Relaxed point defects in AgIn2AsS2 (I-4m2)

Each is one defect in a periodic cell, named by the atoms that it adds and removes. Nearby atoms may have rearranged, and its site needn't be the most stable one. Unless it was free, the lattice is the bulk crystal's, which may come from another functional.

One interstitial Cl atom (Ag9As9ClIn18S18, charge +1), relaxed in HSE06:
55
Lattice="12.4578 0 0 0 12.4578 0 6.2289 6.2289 8.8809" pbc="T T T"
Ag 8.274 4.085 0.003
Ag 4.224 8.124 0.266
Ag 12.383 8.05 0.273
S 6.091 4.146 1.235
S 10.527 4.142 1.225
S 10.469 12.387 1.344
S 6.16 12.382 1.355
S 2.104 4.238 1.549
S 6.325 8.224 1.605
S 10.306 8.228 1.574
S 2.097 8.322 1.571
S 2.086 12.496 1.576
In 6.168 2.054 2.614
In 10.498 2.053 2.608
In 2.104 2.147 2.941
In 6.234 6.021 2.88
In 10.435 6.042 2.858
In 6.284 10.385 2.897
In 10.385 10.374 2.88
In 2.109 6.266 3.001
In 2.111 10.394 2.967
As 8.338 14.862 4.017
As 8.342 4.845 4.101
Cl 8.334 7.68 4.25
As 8.344 10.956 4.418
As 4.249 14.576 4.38
As 12.418 14.58 4.379
As 4.237 6.262 4.506
As 12.433 6.268 4.497
As 4.224 10.408 4.463
As 12.453 10.418 4.451
In 12.489 12.525 5.949
In 8.348 13.067 5.945
In 12.483 8.37 6.017
In 16.675 8.361 6.03
In 4.193 12.524 5.952
In 12.487 16.618 5.983
In 16.634 16.609 5.988
In 8.345 9.124 6.258
In 8.327 4.658 6.634
S 14.574 12.44 7.334
S 6.321 12.602 7.311
S 10.381 12.627 7.322
S 6.323 8.294 7.415
S 10.384 8.317 7.407
S 14.578 8.264 7.384
S 14.565 16.538 7.376
S 6.177 16.414 7.547
S 10.501 16.468 7.553
Ag 6.43 10.468 8.724
Ag 10.143 10.482 8.689
Ag 6.387 18.553 8.806
Ag 10.171 18.595 8.798
Ag 14.464 14.424 8.855
Ag 14.499 18.582 8.867

One interstitial Cl atom (Ag9As9ClIn18S18, atomic moments summing to 0.7 μB), relaxed in HSE06:
55
Lattice="12.4578 0 0 0 12.4578 0 6.2289 6.2289 8.8809" pbc="T T T"
Ag 8.283 4.078 0.048
Ag 4.106 12.264 0.014
Ag 4.231 8.209 0.245
Ag 12.348 8.16 0.219
S 6.067 4.135 1.22
S 10.559 4.123 1.212
S 6.249 12.377 1.399
S 10.42 12.376 1.385
S 2.096 4.198 1.527
S 2.096 12.441 1.535
S 6.329 8.221 1.61
S 10.305 8.215 1.594
S 2.085 8.31 1.554
In 6.175 2.069 2.628
In 10.484 2.062 2.627
In 2.099 2.084 2.905
In 6.279 6.005 2.882
In 10.378 6.009 2.87
In 10.352 10.349 2.917
In 6.32 10.361 2.935
In 2.097 6.242 2.969
In 2.105 10.372 2.959
As 8.333 14.93 4.031
As 8.331 4.892 4.188
Cl 8.327 7.736 4.273
As 4.229 14.571 4.36
As 12.43 14.579 4.365
As 4.227 6.236 4.465
As 12.428 6.24 4.464
As 4.221 10.4 4.459
As 12.447 10.398 4.453
As 8.347 10.98 4.486
In 4.196 12.526 5.945
In 12.473 12.524 5.94
In 12.472 8.336 5.999
In 16.661 8.332 6
In 8.342 13.157 5.964
In 12.472 16.614 6.001
In 16.655 16.601 5.994
In 8.339 9.138 6.321
In 8.339 5.242 6.804
S 14.568 12.432 7.326
S 6.319 12.596 7.324
S 10.374 12.626 7.334
S 14.572 16.515 7.349
S 6.29 8.224 7.406
S 10.401 8.26 7.418
S 14.572 8.274 7.367
S 6.206 16.372 7.41
S 10.504 16.421 7.462
Ag 6.459 10.41 8.649
Ag 10.121 10.443 8.632
Ag 14.521 18.573 8.794
Ag 14.476 14.418 8.855
Ag 6.279 18.452 8.856

One interstitial Cl atom (Ag9As9ClIn18S18, charge -1), loosely relaxed in HSE06:
55
Lattice="12.4578 0 0 0 12.4578 0 6.2289 6.2289 8.8809" pbc="T T T"
Ag 4.084 4.15 0.04
Ag 4.117 12.45 0.037
Ag 8.23 3.964 0.078
Ag 12.443 4.14 0.061
Ag 8.287 12.477 0.093
Ag 12.431 12.489 0.072
Cl 8.327 6.395 1.287
S 10.581 8.469 1.529
S 6.237 12.514 1.54
S 6.124 4.084 1.569
S 10.478 4.118 1.579
S 2.081 4.219 1.553
S 2.018 8.345 1.555
S 5.937 8.455 1.555
S 2.093 12.522 1.55
S 10.402 12.521 1.559
In 2.096 2.141 2.948
In 6.354 6.265 2.878
In 10.382 6.332 2.872
In 2.099 10.418 2.934
In 6.24 10.446 2.932
In 10.439 10.426 2.922
In 6.242 2.087 2.969
In 10.408 2.111 2.965
In 2.117 6.282 2.967
As 4.245 6.278 4.44
As 12.466 6.28 4.463
As 4.179 10.417 4.477
As 8.341 10.382 4.453
As 12.483 10.402 4.476
As 4.171 14.588 4.499
As 8.326 14.576 4.514
As 12.479 14.599 4.488
As 8.373 6.264 4.571
In 12.428 12.491 5.94
In 12.479 4.222 6.019
In 16.67 4.219 6.012
In 4.213 8.332 6.007
In 12.492 8.332 6.028
In 8.299 12.455 5.992
In 16.605 12.495 5.987
In 8.351 8.333 6.064
In 8.355 16.654 6.073
S 14.498 12.456 7.223
S 6.27 8.348 7.436
S 14.593 8.301 7.397
S 6.233 12.446 7.398
S 10.38 12.455 7.383
S 6.267 16.683 7.444
S 14.58 16.73 7.396
S 10.44 8.342 7.453
S 10.44 16.63 7.461
Ag 13.936 14.664 8.595
Ag 6.231 14.518 8.769
Ag 10.162 14.469 8.84
